Relaxed structures: Fm-3m Pt(100) on I4/mmm HfH2(101)

10 cells of Pt(100) on 8 of HfH2(101), with [011] along [10-1]; the film is strained by −0.8% and −0.8% in the plane and +1.4% along its normal. The learned potential PET-MAD placed the film on the substrate, for up to three pairs of terminations. DFT then relaxed up to 6 Å on each side of the interface, with the rest of the substrate held and the rest of the film rigid, and the same atoms of each slab alone.

The interface (H64Hf32Pt60), relaxed in r2SCAN+rVV10:
156
Lattice="-4.6813 2.9256 0 -7.3137 -11.7026 0 0 0 34.56" pbc="T T F"
H -11.005 -7.361 6.622
H -7.751 -7.361 6.622
H -9.177 -4.435 6.622
H -5.922 -4.435 6.622
H -7.349 -1.51 6.622
H -4.094 -1.51 6.622
H -5.52 1.416 6.622
H -2.265 1.416 6.622
Hf -7.924 -9.292 7.433
Hf -9.351 -6.366 7.433
Hf -6.096 -6.366 7.433
Hf -7.522 -3.441 7.433
Hf -4.267 -3.441 7.433
Hf -5.694 -0.515 7.433
Hf -2.439 -0.515 7.433
Hf -3.865 2.41 7.433
H -9.57 -8.266 8.119
H -6.315 -8.266 8.119
H -7.742 -5.34 8.119
H -4.487 -5.34 8.119
H -5.913 -2.415 8.119
H -2.658 -2.415 8.119
H -4.085 0.511 8.119
H -0.83 0.511 8.119
H -8.155 -9.146 9.45
H -9.582 -6.221 9.45
H -6.327 -6.221 9.45
H -7.753 -3.295 9.45
H -4.498 -3.295 9.45
H -5.925 -0.37 9.45
H -2.67 -0.37 9.45
H -4.096 2.556 9.45
Hf -9.784 -8.129 10.186
Hf -6.53 -8.129 10.186
Hf -7.956 -5.203 10.186
Hf -4.701 -5.203 10.186
Hf -6.128 -2.277 10.186
Hf -2.873 -2.277 10.186
Hf -4.299 0.648 10.186
Hf -1.044 0.648 10.186
H -6.726 -10.038 10.855
H -8.152 -7.113 10.855
H -4.897 -7.113 10.855
H -6.324 -4.187 10.855
H -3.069 -4.187 10.855
H -4.495 -1.261 10.855
H -1.241 -1.261 10.855
H -2.667 1.664 10.855
H -10.002 -7.982 12.23
H -6.749 -7.99 12.234
H -8.181 -5.069 12.229
H -4.919 -5.053 12.232
H -6.354 -2.143 12.233
H -3.093 -2.137 12.228
H -4.517 0.795 12.233
H -1.273 0.781 12.232
Hf -10.225 -9.87 12.898
Hf -6.982 -9.892 12.892
Hf -8.395 -6.96 12.904
Hf -5.14 -6.946 12.891
Hf -6.581 -4.039 12.898
Hf -3.314 -4.027 12.902
Hf -4.745 -1.105 12.884
Hf -1.49 -1.11 12.902
H -9.998 -5.958 13.594
H -4.914 -3.032 13.619
H -3.087 -0.108 13.616
H -8.556 -8.894 13.679
H -6.727 -5.968 13.679
H -8.163 -3.036 13.661
H -6.322 -0.119 13.679
H -4.506 2.813 13.664
H -10.223 -9.845 14.939
H -8.398 -6.956 14.905
H -5.137 -6.919 14.949
H -6.602 -4.05 14.936
H -3.313 -4.005 14.912
H -4.756 -1.1 14.94
H -1.508 -1.119 14.911
H -7.004 -9.906 14.95
H -6.89 -7.899 15.468
H -6.487 -2.041 15.528
H -4.665 0.874 15.518
H -5.077 -4.976 15.648
H -8.723 -10.809 15.657
H -10.177 -7.9 15.714
Hf -9.963 -5.98 15.7
H -8.332 -4.944 15.716
H -3.268 -2.028 15.729
Hf -4.91 -3.078 15.76
Hf -3.043 -0.093 15.751
Hf -8.52 -8.848 15.938
Hf -6.75 -6.015 15.939
Hf -8.113 -2.982 15.875
Hf -6.322 -0.115 15.938
Hf -4.532 2.746 15.885
Pt -8.587 -6.825 17.895
Pt -3.356 -3.667 17.924
Pt -1.819 -1.207 17.919
Pt -10.101 -9.21 18.03
Pt -6.275 -8.265 18.024
Pt -7.099 -4.412 18.019
Pt -7.705 -10.556 18.09
Pt -4.843 -5.977 18.09
Pt -5.667 -2.09 18.06
Pt -4.244 0.188 18.055
Pt -3.764 -1.697 20.038
Pt -8.182 -8.682 20.097
Pt -10.494 -7.246 20.061
Pt -6.737 -6.368 20.096
Pt -9.039 -4.92 20.058
Pt -5.234 -4.031 20.082
Pt -7.578 -2.553 20.095
Pt -6.151 -0.206 20.085
Pt -2.312 0.644 20.081
Pt -4.67 2.105 20.096
Pt -7.735 -10.607 22.071
Pt -10.079 -9.142 22.076
Pt -6.275 -8.265 22.066
Pt -8.627 -6.795 22.076
Pt -4.81 -5.927 22.07
Pt -7.154 -4.462 22.076
Pt -3.354 -3.577 22.075
Pt -5.685 -2.119 22.065
Pt -1.896 -1.243 22.075
Pt -4.228 0.214 22.065
Pt -8.182 -8.701 24.04
Pt -10.523 -7.238 24.04
Pt -6.719 -6.36 24.04
Pt -9.06 -4.897 24.04
Pt -5.256 -4.02 24.04
Pt -7.597 -2.557 24.04
Pt -3.794 -1.679 24.04
Pt -6.134 -0.216 24.04
Pt -2.331 0.661 24.04
Pt -4.672 2.124 24.04
Pt -7.743 -10.603 26.025
Pt -10.084 -9.14 26.025
Pt -6.28 -8.262 26.025
Pt -8.621 -6.799 26.025
Pt -4.817 -5.922 26.025
Pt -7.158 -4.459 26.025
Pt -3.355 -3.581 26.025
Pt -5.695 -2.118 26.025
Pt -1.892 -1.241 26.025
Pt -4.233 0.222 26.025
Pt -8.182 -8.7 27.962
Pt -10.522 -7.237 27.962
Pt -6.719 -6.359 27.962
Pt -9.06 -4.897 27.962
Pt -5.256 -4.019 27.962
Pt -7.597 -2.556 27.962
Pt -3.794 -1.678 27.962
Pt -6.134 -0.216 27.962
Pt -2.331 0.662 27.962
Pt -4.671 2.125 27.962

The strained slab of Fm-3m Pt(100) alone (Pt60), relaxed in r2SCAN+rVV10:
60
Lattice="-4.6813 2.9256 0 -7.3137 -11.7026 0 0 0 23.04" pbc="T T F"
Pt -7.748 -10.584 6.621
Pt -10.089 -9.121 6.621
Pt -6.285 -8.243 6.622
Pt -8.626 -6.78 6.622
Pt -4.823 -5.903 6.621
Pt -7.163 -4.44 6.621
Pt -3.36 -3.562 6.621
Pt -5.701 -2.099 6.621
Pt -1.897 -1.221 6.621
Pt -4.238 0.241 6.621
Pt -8.187 -8.682 8.554
Pt -10.528 -7.22 8.553
Pt -6.725 -6.342 8.554
Pt -9.065 -4.879 8.553
Pt -5.262 -4.001 8.553
Pt -7.603 -2.538 8.553
Pt -3.799 -1.661 8.553
Pt -6.14 -0.198 8.553
Pt -2.337 0.68 8.553
Pt -4.677 2.143 8.553
Pt -7.749 -10.584 10.525
Pt -10.09 -9.121 10.525
Pt -6.287 -8.244 10.525
Pt -8.627 -6.781 10.525
Pt -4.824 -5.903 10.525
Pt -7.164 -4.44 10.525
Pt -3.361 -3.563 10.525
Pt -5.702 -2.1 10.524
Pt -1.899 -1.222 10.525
Pt -4.239 0.241 10.525
Pt -8.189 -8.683 12.51
Pt -10.53 -7.22 12.51
Pt -6.726 -6.342 12.51
Pt -9.067 -4.879 12.51
Pt -5.263 -4.002 12.51
Pt -7.604 -2.539 12.51
Pt -3.801 -1.661 12.51
Pt -6.141 -0.198 12.51
Pt -2.338 0.679 12.51
Pt -4.679 2.142 12.51
Pt -7.75 -10.585 14.495
Pt -10.09 -9.122 14.495
Pt -6.287 -8.244 14.495
Pt -8.628 -6.781 14.495
Pt -4.824 -5.904 14.495
Pt -7.165 -4.441 14.495
Pt -3.361 -3.563 14.495
Pt -5.702 -2.1 14.495
Pt -1.899 -1.223 14.495
Pt -4.239 0.24 14.495
Pt -8.189 -8.682 16.432
Pt -10.529 -7.219 16.432
Pt -6.726 -6.341 16.432
Pt -9.067 -4.879 16.432
Pt -5.263 -4.001 16.432
Pt -7.604 -2.538 16.432
Pt -3.801 -1.66 16.432
Pt -6.141 -0.198 16.432
Pt -2.338 0.68 16.432
Pt -4.678 2.143 16.432
